Relaxed surfaces of YOCl (P4/nmm)

Miller indices refer to the conventional cell with roughly a = 3.9 Å, c = 6.5 Å. A slab's termination, or an adsorbate's site, needn't be the most stable one. Unless it was free, the lattice is the bulk crystal's, which may come from another functional.

A (001) slab (4 Cl, 4 O and 4 Y atoms), relaxed in r2SCAN+rVV10:
12
Lattice="3.8575 0 0 0 3.8575 0 0 0 26.7222" pbc="T T F"
Cl 2.893 2.893 7.433
Y 0.964 0.964 8.894
O 2.893 0.964 10.01
O 0.964 2.893 10.01
Y 2.893 2.893 11.132
Cl 0.964 0.964 12.49
Cl 2.893 2.893 14.232
Y 0.964 0.964 15.591
O 2.893 0.964 16.712
O 0.964 2.893 16.712
Y 2.893 2.893 17.828
Cl 0.964 0.964 19.289

A (001) slab (6 Cl, 6 O and 6 Y atoms), relaxed in r2SCAN+rVV10 with the first 8 atoms held:
18
Lattice="3.8575 0 0 0 3.8575 0 0 0 33.2584" pbc="T T F"
Cl 0.964 0.964 12.536
Cl 2.893 2.893 14.186
Y 0.964 0.964 15.524
O 2.893 0.964 16.629
O 0.964 2.893 16.629
Y 2.893 2.893 17.734
Cl 0.964 0.964 19.072
Cl 2.893 2.893 20.722
Cl 2.893 2.893 7.473
Y 0.964 0.964 8.933
O 2.893 0.964 10.051
O 0.964 2.893 10.051
Y 2.893 2.893 11.171
Y 0.964 0.964 22.087
O 2.893 0.964 23.208
O 0.964 2.893 23.208
Y 2.893 2.893 24.326
Cl 0.964 0.964 25.786
